Relaxed structures from a DFT study of a free-standing (011) film of 8 cation layers cut from antipolar orthorhombic (Pbca) Hf0.5Zr0.5O2; indexed on a 10.0 × 5.2 × 5.1 Å cell, Hf and Zr in alternate planes, bare

They can include metastable forms, forms that only their symmetry keeps from distorting, and reference structures, such as a clean host or a free molecule. Many lattices were held, and may come from another functional. Learned potentials proposed many of the starting structures, and made any amorphous part.

A film (16 Hf, 64 O and 16 Zr atoms), relaxed in r2SCAN+rVV10:
96
Lattice="7.2856 0 0 0 10.0227 0 0 0 28.3" pbc="T T F"
O 1.271 0.637 7.012
O 1.432 5.955 7.064
O 6.141 3.049 7.538
O 5.058 5.4 7.63
O 4.871 0.451 7.693
Zr 3.242 6.281 7.811
O 5.895 7.916 7.765
Zr 2.903 1.266 7.922
Hf 6.804 1.293 7.955
Hf 6.937 6.261 7.954
O 3.212 3.213 8.122
O 3.062 8.118 8.514
O 1.109 1.97 9.143
Zr 5.042 3.778 9.129
Zr 5.028 8.932 9.283
O 7.04 4.774 9.425
O 3.161 5.329 9.53
O 7.024 9.77 9.52
O 0.545 7.142 9.562
O 3.242 0.242 9.683
O 5.713 1.99 9.799
Hf 1.667 3.753 9.856
Hf 1.607 8.837 9.875
O 5.11 7.104 10.367
O 3.239 2.955 10.774
Zr 6.886 6.14 11.249
Zr 6.885 1.172 11.287
O 5.165 9.77 11.348
O 1.515 0.216 11.434
O 5.267 4.758 11.368
O 2.467 7.875 11.397
O 0.519 2.981 11.52
O 1.61 5.239 11.473
Hf 3.572 6.119 11.534
Hf 3.534 1.153 11.625
O 7.066 7.93 12.233
O 5.207 2.043 12.475
Zr 1.505 8.847 13.147
Zr 1.504 3.849 13.159
O 3.455 4.766 13.198
O 7.024 5.248 13.204
O 4.391 7.105 13.167
O 7.133 0.218 13.279
O 2.468 2.054 13.31
Hf 5.395 3.853 13.349
Hf 5.42 8.867 13.299
O 3.494 9.774 13.287
O 1.662 7.047 14.078
O 7.091 2.937 14.218
O 5.317 0.234 15.006
Zr 3.383 1.152 14.993
Zr 3.403 6.163 14.956
O 6.303 7.921 14.959
O 1.653 9.793 15.042
O 4.38 2.934 15.098
O 1.766 4.764 15.124
O 5.358 5.244 15.097
Hf 0.016 6.15 15.146
Hf 0.004 1.156 15.166
O 3.544 7.991 15.816
O 1.689 2.101 16.058
Zr 5.259 8.841 16.674
Zr 5.229 3.885 16.756
O 7.203 4.765 16.823
O 0.961 7.067 16.765
O 6.301 2.097 16.879
O 0.006 9.79 16.865
O 3.619 0.239 16.966
O 3.52 5.249 16.959
Hf 1.918 8.854 17.008
Hf 1.903 3.871 17.067
O 5.525 7.023 17.518
O 3.634 2.877 17.925
Zr 7.191 1.17 18.432
Zr 7.127 6.269 18.456
O 3.055 7.985 18.48
O 5.52 9.775 18.619
O 0.918 2.897 18.716
O 1.791 0.23 18.754
O 5.598 4.696 18.766
O 1.781 5.228 18.853
Hf 3.759 1.069 19
Hf 3.733 6.217 19.144
O 0.326 8.076 19.16
O 5.651 1.918 19.767
O 5.492 6.82 20.176
Hf 5.854 8.749 20.349
Zr 1.848 3.739 20.372
Zr 1.967 8.717 20.381
O 2.823 2.061 20.519
Hf 5.531 3.746 20.461
O 3.926 9.565 20.596
O 3.737 4.61 20.673
O 2.59 6.951 20.74
O 0.028 4.085 21.221
O 0.175 9.392 21.288

A film (16 Hf, 64 O and 16 Zr atoms), relaxed in r2SCAN+rVV10:
96
Lattice="7.2856 0 0 0 10.0227 0 0 0 28.2" pbc="T T F"
O 1.235 0.633 7.005
O 1.416 5.983 7.058
O 6.11 3.049 7.517
O 5.036 5.403 7.611
O 4.834 0.454 7.685
Zr 3.23 6.306 7.798
O 5.84 7.914 7.759
Zr 2.867 1.265 7.916
Hf 6.77 1.294 7.945
Hf 6.912 6.275 7.943
O 3.18 3.212 8.119
O 3.026 8.135 8.516
O 1.075 1.975 9.13
Zr 5.02 3.786 9.103
Zr 4.99 8.943 9.284
O 7.014 4.783 9.404
O 3.138 5.337 9.509
O 6.984 9.777 9.515
O 0.505 7.158 9.554
O 3.205 0.255 9.684
O 5.68 1.999 9.782
Hf 1.639 3.759 9.836
Hf 1.57 8.848 9.876
O 5.074 7.116 10.362
O 3.192 2.964 10.781
Zr 6.86 6.147 11.244
Zr 6.842 1.182 11.28
O 5.122 9.776 11.347
O 1.472 0.224 11.435
O 5.241 4.77 11.351
O 1.579 5.248 11.449
O 2.427 7.879 11.395
O 0.476 2.992 11.506
Hf 3.541 6.125 11.51
Hf 3.49 1.163 11.628
O 7.024 7.936 12.235
O 5.175 2.049 12.454
Zr 1.468 3.857 13.138
Zr 1.459 8.854 13.15
O 3.423 4.771 13.171
O 7.005 5.261 13.193
O 4.344 7.119 13.161
O 7.084 0.226 13.278
O 2.423 2.053 13.307
Hf 5.374 3.861 13.33
Hf 5.383 8.879 13.298
O 3.452 9.778 13.295
O 1.626 7.061 14.088
O 7.06 2.95 14.212
Zr 3.375 6.181 14.906
O 5.263 0.233 15.022
Zr 3.331 1.155 14.999
O 6.246 7.922 14.968
O 4.374 2.921 15.057
O 1.737 4.774 15.101
O 5.346 5.247 15.067
O 1.592 9.768 15.051
Hf 7.247 1.158 15.164
Hf 7.272 6.154 15.18
O 3.484 7.954 15.899
O 1.651 2.091 16.02
Zr 5.258 3.874 16.71
Zr 5.205 8.843 16.67
O 7.186 4.783 16.847
O 0.908 7.084 16.79
O 6.316 2.126 16.893
O 3.525 5.227 16.871
O 7.229 9.858 16.863
O 3.501 0.217 16.968
Hf 1.863 3.855 17.015
Hf 1.815 8.879 17.066
O 5.459 7.013 17.542
O 3.631 2.852 17.806
Zr 7.125 1.186 18.491
Zr 7.21 6.386 18.642
O 2.868 7.897 18.62
O 5.311 9.843 18.591
O 5.525 4.677 18.75
O 1.811 5.212 18.669
O 0.986 2.867 18.763
Hf 3.856 6.169 18.774
O 1.744 0.289 18.864
O 0.148 8.388 18.889
Hf 3.646 1.159 18.992
O 5.592 1.912 19.735
O 5.429 6.935 20.064
Zr 1.713 4.028 20.337
Hf 5.594 8.852 20.321
Hf 5.208 3.732 20.446
Zr 1.635 8.605 20.355
O 3.178 2.558 20.517
O 3.598 5.058 20.541
O 1.123 6.711 20.525
O 3.677 9.505 20.672
O 7.08 4.029 21.089
O 7.258 9.494 21.195

A film (16 Hf, 64 O and 16 Zr atoms), relaxed in r2SCAN+rVV10:
96
Lattice="7.2856 0 0 0 10.0227 0 0 0 28.6" pbc="T T F"
O 1.103 1.824 6.999
O 1.592 5.96 7.521
O 5.042 0.383 7.931
Zr 2.731 1.279 8.08
O 5.222 4.975 8.066
Zr 3.521 6.254 8.135
O 5.517 7.513 8.052
O 1.345 9.656 8.14
Hf 7.028 1.006 8.238
Hf 7.018 6.159 8.309
O 3.259 3.133 8.608
O 3.145 7.949 9.029
O 1.146 1.88 9.532
Zr 4.933 8.935 9.587
O 7.111 4.697 9.745
O 5.898 2.098 9.815
Zr 4.942 3.817 9.808
O 3.301 0.281 9.94
O 3.242 5.328 9.885
O 0.452 7.178 9.867
O 6.902 9.73 9.921
Hf 1.571 8.905 10.049
Hf 1.702 3.731 10.158
O 5.137 7.118 10.783
O 3.299 2.99 11.151
Zr 6.879 1.184 11.547
Zr 6.902 6.186 11.585
O 1.501 0.221 11.707
O 5.286 4.769 11.705
O 2.437 7.899 11.712
O 5.12 9.801 11.657
O 0.561 2.962 11.821
O 1.614 5.238 11.769
Hf 3.49 1.118 11.923
Hf 3.539 6.212 11.872
O 7.043 7.932 12.594
O 5.234 2.088 12.662
Zr 1.495 8.848 13.426
Zr 1.511 3.863 13.462
O 3.454 4.793 13.51
O 7.02 5.247 13.522
O 4.372 7.137 13.525
O 7.127 0.242 13.561
O 2.471 2.066 13.624
Hf 5.412 8.891 13.618
O 3.485 9.798 13.6
Hf 5.391 3.848 13.678
O 1.652 7.054 14.388
O 7.083 2.935 14.517
O 5.31 0.248 15.31
Zr 3.363 1.156 15.31
Zr 3.392 6.173 15.273
O 6.292 7.936 15.282
O 1.641 9.795 15.341
O 4.387 2.932 15.392
O 1.757 4.767 15.436
O 5.352 5.251 15.416
Hf 7.284 1.156 15.464
Hf 0.008 6.162 15.458
O 3.532 8.002 16.135
O 1.679 2.107 16.367
Zr 5.252 8.845 16.986
Zr 5.222 3.891 17.069
O 7.194 4.774 17.136
O 0.953 7.072 17.079
O 6.296 2.106 17.182
O 7.283 9.797 17.17
O 3.611 0.246 17.277
O 3.51 5.253 17.273
Hf 1.909 8.86 17.315
Hf 1.892 3.878 17.378
O 5.512 7.03 17.836
O 3.627 2.879 18.226
Zr 7.182 1.176 18.734
Zr 7.118 6.274 18.77
O 3.041 7.991 18.792
O 5.514 9.781 18.928
O 0.911 2.902 19.026
O 1.781 0.237 19.062
O 5.59 4.7 19.077
O 1.77 5.234 19.165
Hf 3.751 1.073 19.308
Hf 3.724 6.224 19.454
O 0.314 8.082 19.471
O 5.642 1.925 20.07
O 5.483 6.825 20.489
Zr 1.838 3.745 20.683
Zr 1.958 8.723 20.69
Hf 5.847 8.755 20.659
O 2.817 2.068 20.826
Hf 5.52 3.75 20.771
O 3.918 9.572 20.904
O 3.727 4.616 20.981
O 2.582 6.958 21.052
O 0.017 4.087 21.532
O 0.167 9.395 21.601

A film (16 Hf, 64 O and 16 Zr atoms), relaxed in r2SCAN+rVV10:
96
Lattice="7.2856 0 0 0 10.0227 0 0 0 28.3" pbc="T T F"
O 1.284 0.644 6.982
O 1.443 5.957 7.043
O 6.154 3.053 7.518
O 5.072 5.405 7.608
O 4.884 0.457 7.67
O 5.909 7.923 7.739
Zr 3.256 6.281 7.787
Zr 2.912 1.278 7.894
Hf 6.819 1.299 7.933
Hf 6.949 6.266 7.931
O 3.228 3.226 8.083
O 3.076 8.116 8.495
O 1.131 1.979 9.107
Zr 5.052 3.78 9.11
Zr 5.042 8.94 9.254
O 7.052 4.781 9.402
O 3.174 5.337 9.508
O 0.553 7.15 9.542
O 7.039 9.776 9.501
O 3.254 0.244 9.654
O 5.731 1.991 9.778
Hf 1.68 3.762 9.826
Hf 1.622 8.84 9.854
O 5.125 7.112 10.347
O 3.262 2.956 10.726
Zr 6.892 6.146 11.222
Zr 6.895 1.174 11.277
O 5.277 4.763 11.344
O 5.178 9.769 11.329
O 1.526 0.224 11.411
O 2.471 7.879 11.381
O 0.532 2.985 11.481
O 1.625 5.244 11.452
Hf 3.588 6.13 11.514
Hf 3.55 1.158 11.589
O 7.079 7.927 12.24
O 5.217 2.049 12.443
Zr 1.51 3.846 13.125
O 4.404 7.116 13.147
Zr 1.513 8.875 13.132
O 3.466 4.768 13.176
O 7.031 5.255 13.17
O 7.145 0.226 13.279
O 2.49 2.061 13.252
Hf 5.409 3.85 13.336
Hf 5.437 8.873 13.28
O 3.506 9.776 13.268
O 1.68 7.101 14.115
O 7.106 2.928 14.175
Zr 3.39 1.184 14.942
Zr 3.409 6.124 14.933
O 5.324 0.257 14.971
O 6.266 7.908 14.991
O 1.654 9.807 15.033
O 4.412 2.938 15.059
O 1.721 4.78 15.061
O 5.391 5.254 15.089
Hf 0.029 6.145 15.094
Hf 0.004 1.191 15.206
O 1.722 2.158 15.98
O 3.582 7.904 15.953
Zr 5.266 8.923 16.635
Zr 5.221 3.884 16.777
O 7.201 4.796 16.787
O 3.492 5.159 16.787
O 0.866 7.108 16.809
O 3.582 0.246 16.894
O 6.281 2.108 16.877
O 0.02 9.791 16.908
Hf 1.89 3.879 17.034
Hf 1.948 8.863 16.979
O 3.568 2.919 17.933
O 5.627 7.514 18.083
Zr 7.211 6.237 18.436
O 5.392 9.982 18.479
O 1.789 0.209 18.61
Zr 7.144 1.135 18.586
O 0.865 2.893 18.658
O 2.74 7.9 18.696
O 5.657 4.802 18.757
Hf 3.726 1.143 18.947
O 1.742 5.204 19.004
O 5.458 2.135 19.75
O 0.313 7.658 19.776
Hf 3.295 6.39 19.938
Hf 5.699 8.598 19.977
Zr 1.708 3.548 20.404
Zr 1.832 9.024 20.384
O 3.889 9.552 20.448
O 7.19 10.007 20.445
O 2.528 1.789 20.529
Hf 5.466 3.931 20.477
O 5.136 6.767 20.605
O 3.538 4.474 20.875
O 7.257 3.981 21.297
O 2.386 7.345 21.318
